Relaxed surfaces of BaLiSb (P4/nmm)

Miller indices refer to the conventional cell with roughly a = 4.9 Å, c = 7.9 Å. A slab's termination, or an adsorbate's site, needn't be the most stable one. Unless it was free, the lattice is the bulk crystal's, which may come from another functional.

A (001) slab (4 Ba, 4 Li and 4 Sb atoms), relaxed in r2SCAN:
12
Lattice="4.9638 0 0 0 4.9638 0 0 0 28.1657" pbc="T T F"
Ba 1.241 1.241 7.996
Sb 3.723 3.723 8.721
Li 3.723 1.241 10.306
Li 1.241 3.723 10.306
Sb 1.241 1.241 11.871
Ba 3.723 3.723 12.666
Ba 1.241 1.241 15.5
Sb 3.723 3.723 16.295
Li 3.723 1.241 17.86
Li 1.241 3.723 17.86
Sb 1.241 1.241 19.445
Ba 3.723 3.723 20.17
